Relaxed structures: I41/amd Mo2N(001) on I41/amd Mg2NF(001)

5 cells of Mo2N(001) on 5 of Mg2NF(001), with [210] along [120]; the film is strained by −2.3% and −2.3% in the plane and +5.2% along its normal. The learned potential PET-MAD placed the film on the substrate, for up to three pairs of terminations. DFT then relaxed up to 6 Å on each side of the interface, with the rest of the substrate held and the rest of the film rigid, and the same atoms of each slab alone.

The interface (40 F, 80 Mg, 60 Mo and 70 N atoms), relaxed in r2SCAN+rVV10:
250
Lattice="4.1561 8.3123 0 -8.3123 4.1561 0 0 0 44.8" pbc="T T F"
Mg -2.082 2.078 7.044
Mg -6.238 6.234 7.044
Mg -2.082 6.234 7.044
Mg 2.074 6.234 7.044
Mg -2.082 10.39 7.044
F -0.002 2.078 7.106
F -4.158 6.234 7.106
F -0.002 6.234 7.106
F -4.158 10.39 7.106
F -0.002 10.39 7.106
N -6.238 4.156 7.375
N -2.082 4.156 7.375
N 2.074 4.156 7.375
N -2.082 8.312 7.375
N 2.074 8.312 7.375
Mg -4.159 4.154 7.632
Mg -0.003 4.154 7.632
Mg -4.159 8.31 7.632
Mg -0.003 8.31 7.632
Mg 4.153 8.31 7.632
Mg -6.236 4.155 9.471
Mg -2.08 4.155 9.471
Mg 2.076 4.155 9.471
Mg -2.08 8.312 9.471
Mg 2.076 8.312 9.471
N -4.158 4.156 9.848
N -0.002 4.156 9.848
N -4.158 8.312 9.848
N -0.001 8.312 9.848
N 4.155 8.312 9.848
F -2.08 2.076 9.904
F -6.236 6.233 9.904
F -2.079 6.233 9.904
F 2.077 6.233 9.904
F -2.08 10.389 9.904
Mg -0.002 2.077 10.236
Mg -4.158 6.234 10.236
Mg -0.002 6.233 10.236
Mg -4.158 10.39 10.236
Mg -0.002 10.39 10.236
Mg 0 0 11.979
Mg -4.156 4.156 11.979
Mg 0 4.156 11.979
Mg -4.156 8.312 11.979
Mg 0 8.312 11.979
N -4.156 2.078 12.348
N 0 2.078 12.348
F -6.234 4.156 12.348
F -2.078 4.156 12.348
F 2.078 4.156 12.348
N -4.156 6.234 12.348
N 0 6.234 12.348
F -2.078 8.312 12.348
F 2.078 8.312 12.348
N -4.156 10.39 12.348
Mg -2.078 2.078 12.716
Mg -6.234 6.234 12.716
Mg -2.078 6.234 12.716
Mg 2.078 6.234 12.716
Mg -2.078 10.39 12.716
Mg -4.156 2.078 14.475
Mg 0 2.078 14.475
Mg -4.156 6.234 14.475
Mg 0 6.234 14.475
Mg -4.156 10.39 14.475
F 0 0 14.844
N -2.078 2.078 14.844
F -4.156 4.156 14.844
F 0 4.156 14.844
N -6.234 6.234 14.844
N -2.078 6.234 14.844
N 2.078 6.234 14.844
F -4.156 8.312 14.844
F 0 8.312 14.844
N -2.078 10.39 14.844
Mg -6.234 4.156 15.213
Mg -2.078 4.156 15.213
Mg 2.078 4.156 15.213
Mg -2.078 8.312 15.213
Mg 2.078 8.312 15.213
Mg -2.078 2.078 16.972
Mg -6.234 6.234 16.972
Mg -2.078 6.234 16.972
Mg 2.078 6.234 16.972
Mg -2.078 10.39 16.972
F -4.156 2.078 17.341
F 0 2.078 17.341
N -6.234 4.156 17.341
N -2.078 4.156 17.341
N 2.078 4.156 17.341
F -4.156 6.234 17.341
F 0 6.234 17.341
N -2.078 8.312 17.341
N 2.078 8.312 17.341
F -4.156 10.39 17.341
Mg 0 0 17.709
Mg -4.156 4.156 17.709
Mg 0 4.156 17.709
Mg -4.156 8.312 17.709
Mg 0 8.312 17.709
Mg -6.234 4.156 19.469
Mg -2.078 4.156 19.469
Mg 2.078 4.156 19.469
Mg -2.078 8.312 19.469
Mg 2.078 8.312 19.469
N 0 0 19.837
F -2.078 2.078 19.837
N -4.156 4.156 19.837
N 0 4.156 19.837
F -6.234 6.234 19.837
F -2.078 6.234 19.837
F 2.078 6.234 19.837
N -4.156 8.312 19.837
N 0 8.312 19.837
F -2.078 10.39 19.837
Mg -4.156 2.078 20.206
Mg 0 2.078 20.206
Mg -4.156 6.234 20.206
Mg 0 6.234 20.206
Mg -4.156 10.39 20.206
Mg -4.165 4.149 22.039
Mg 0 4.153 22.019
Mg -4.15 8.32 22.018
Mg 0.006 8.319 22.037
Mg 4.155 8.311 21.976
F -6.231 8.309 22.232
N -0.01 2.053 22.326
N -4.141 6.237 22.299
N -0.017 6.24 22.288
N -4.135 10.411 22.334
N -0.008 10.388 22.322
F -6.25 4.169 22.542
F -2.077 4.153 22.477
F 2.09 8.314 22.528
Mg -2.073 6.221 22.63
Mg 2.072 6.2 22.639
Mg -6.225 6.273 22.646
F -2.083 8.313 22.584
Mg -2.111 2.078 22.702
Mg -2.051 10.411 22.719
F -0.01 4.15 24.334
F -4.192 4.167 24.372
Mg -4.135 6.215 24.441
Mg 0.001 6.241 24.44
F -4.122 8.31 24.401
F 0.011 8.313 24.397
Mg -0.009 2.096 24.458
Mg -4.164 10.379 24.505
Mg -4.156 2.082 24.641
N 2.045 6.168 24.741
N -6.202 6.306 24.795
F 4.152 8.31 24.756
N -2.081 2.139 24.881
Mg -2.014 4.183 24.91
N -2.066 6.201 24.851
Mg -2.115 8.248 24.887
N -2.07 10.372 24.937
Mg -6.24 4.24 25.044
Mg 2.065 8.285 25.026
Mg -6.215 8.31 25.145
N -0.804 4.297 27.076
N -3.364 7.718 27.137
N -6.673 5.045 27.243
N 0.028 10.099 27.219
Mo -2.091 6.035 27.277
Mo -2.411 2.893 27.36
Mo -5.106 6.41 27.389
N 2.482 6.861 27.405
Mo 0.466 2.657 27.515
Mo 0.883 5.605 27.453
Mo -1.726 9.066 27.508
Mo -5.387 3.432 27.605
Mo -4.622 9.324 27.596
Mo -4.193 12.219 27.601
Mo 1.17 8.434 27.688
Mo -3.709 4.758 29.107
Mo -0.872 4.329 29.213
Mo -0.501 7.192 29.216
Mo -6.263 8.047 29.214
Mo -1.238 1.436 29.256
Mo -3.335 7.625 29.279
Mo -2.945 10.553 29.314
Mo -6.653 5.169 29.405
Mo -0.015 10.153 29.417
N -2.513 3.105 29.525
N -4.975 6.393 29.519
Mo 2.478 6.798 29.533
N 0.779 5.539 29.552
N -1.691 8.864 29.585
N -4.162 12.236 29.634
N -3.748 4.74 31.317
N -1.266 1.42 31.393
N -0.446 7.216 31.373
N -6.255 8.047 31.371
N -2.92 10.553 31.423
Mo 0.408 2.652 31.567
Mo -5.397 3.507 31.569
Mo -2.112 5.975 31.57
Mo 1.228 8.472 31.563
Mo -4.603 9.295 31.573
Mo -2.52 3.076 31.676
Mo 0.814 5.567 31.691
Mo -5.002 6.387 31.681
Mo -1.682 8.883 31.704
Mo -4.186 12.21 31.729
Mo -0.851 4.319 33.437
Mo -6.67 5.15 33.437
Mo 2.474 6.813 33.437
Mo -3.345 7.644 33.437
Mo -0.02 10.137 33.437
Mo -1.265 1.407 33.514
Mo -3.759 4.731 33.514
Mo -0.434 7.225 33.514
Mo -6.252 8.056 33.514
Mo -2.927 10.55 33.514
N 0.396 2.658 33.702
N -5.422 3.489 33.702
N -2.097 5.983 33.702
N 1.228 8.476 33.702
N -4.591 9.308 33.702
N -0.842 4.32 35.559
N -6.66 5.152 35.559
N 2.483 6.814 35.559
N -3.335 7.645 35.559
N -0.01 10.139 35.559
Mo -2.513 3.069 35.699
Mo 0.812 5.563 35.699
Mo -5.006 6.394 35.699
Mo -1.682 8.888 35.699
Mo -4.175 12.213 35.699
Mo 0.404 2.661 35.83
Mo -5.414 3.492 35.83
Mo -2.089 5.986 35.83
Mo 1.236 8.479 35.83
Mo -4.583 9.311 35.83
Mo -1.21 1.446 37.572
Mo -0.892 4.291 37.582
Mo -3.704 4.771 37.572
Mo -6.71 5.122 37.582
Mo 2.433 6.785 37.582
Mo -0.379 7.264 37.572
Mo -3.385 7.616 37.582
Mo -6.198 8.096 37.572
Mo -0.06 10.11 37.582
Mo -2.873 10.589 37.572
N -2.552 3.032 37.919
N 0.773 5.526 37.919
N -5.046 6.357 37.919
N -1.721 8.851 37.919
N -4.215 12.176 37.919

The strained slab of I41/amd Mo2N(001) alone (60 Mo and 30 N atoms), relaxed in r2SCAN+rVV10:
90
Lattice="4.1561 8.3123 0 -8.3123 4.1561 0 0 0 24" pbc="T T F"
N -0.738 4.349 6.612
N -6.557 5.181 6.612
N 2.587 6.843 6.612
N -3.232 7.674 6.612
N 0.093 10.168 6.612
Mo -2.406 3.111 6.939
Mo 0.919 5.604 6.939
Mo -4.9 6.435 6.939
Mo -1.575 8.929 6.939
Mo -4.069 12.254 6.939
Mo 0.509 2.688 7.003
Mo -5.31 3.52 7.003
Mo -1.985 6.013 7.003
Mo 1.34 8.507 7.003
Mo -4.479 9.338 7.003
Mo -1.154 1.444 8.671
Mo -3.647 4.768 8.671
Mo -0.322 7.262 8.671
Mo -6.141 8.093 8.671
Mo -2.816 10.587 8.671
Mo -0.741 4.349 8.821
Mo -6.56 5.18 8.821
Mo 2.584 6.842 8.821
Mo -3.235 7.673 8.821
Mo 0.09 10.167 8.821
N -2.404 3.103 8.992
N 0.921 5.596 8.992
N -4.898 6.427 8.992
N -1.573 8.921 8.992
N -4.067 12.246 8.992
N -1.157 1.439 10.828
N -3.651 4.764 10.828
N -0.326 7.258 10.828
N -6.144 8.089 10.828
N -2.819 10.582 10.828
Mo 0.504 2.688 11.01
Mo -5.314 3.519 11.01
Mo -1.989 6.013 11.01
Mo 1.336 8.507 11.01
Mo -4.483 9.338 11.01
Mo -2.412 3.097 11.147
Mo 0.913 5.591 11.147
Mo -4.905 6.422 11.147
Mo -1.58 8.915 11.147
Mo -4.074 12.24 11.147
Mo -0.746 4.348 12.882
Mo -6.565 5.179 12.882
Mo 2.579 6.842 12.882
Mo -3.24 7.673 12.882
Mo 0.085 10.167 12.882
Mo -1.16 1.436 12.96
Mo -3.654 4.761 12.96
Mo -0.329 7.254 12.96
Mo -6.148 8.086 12.96
Mo -2.823 10.579 12.96
N 0.501 2.687 13.147
N -5.317 3.518 13.147
N -1.993 6.012 13.147
N 1.332 8.506 13.147
N -4.486 9.337 13.147
N -0.737 4.349 15.004
N -6.556 5.181 15.004
N 2.588 6.843 15.004
N -3.231 7.674 15.004
N 0.094 10.168 15.004
Mo -2.408 3.099 15.144
Mo 0.917 5.592 15.144
Mo -4.902 6.423 15.144
Mo -1.577 8.917 15.144
Mo -4.071 12.242 15.144
Mo 0.509 2.69 15.276
Mo -5.309 3.521 15.276
Mo -1.985 6.015 15.276
Mo 1.34 8.509 15.276
Mo -4.478 9.34 15.276
Mo -1.106 1.475 17.017
Mo -0.787 4.32 17.027
Mo -3.6 4.8 17.017
Mo -6.606 5.152 17.027
Mo 2.538 6.814 17.027
Mo -0.275 7.294 17.017
Mo -3.281 7.645 17.027
Mo -6.093 8.125 17.017
Mo 0.044 10.139 17.027
Mo -2.768 10.619 17.017
N -2.447 3.062 17.364
N 0.877 5.555 17.364
N -4.941 6.387 17.364
N -1.616 8.88 17.364
N -4.11 12.205 17.364
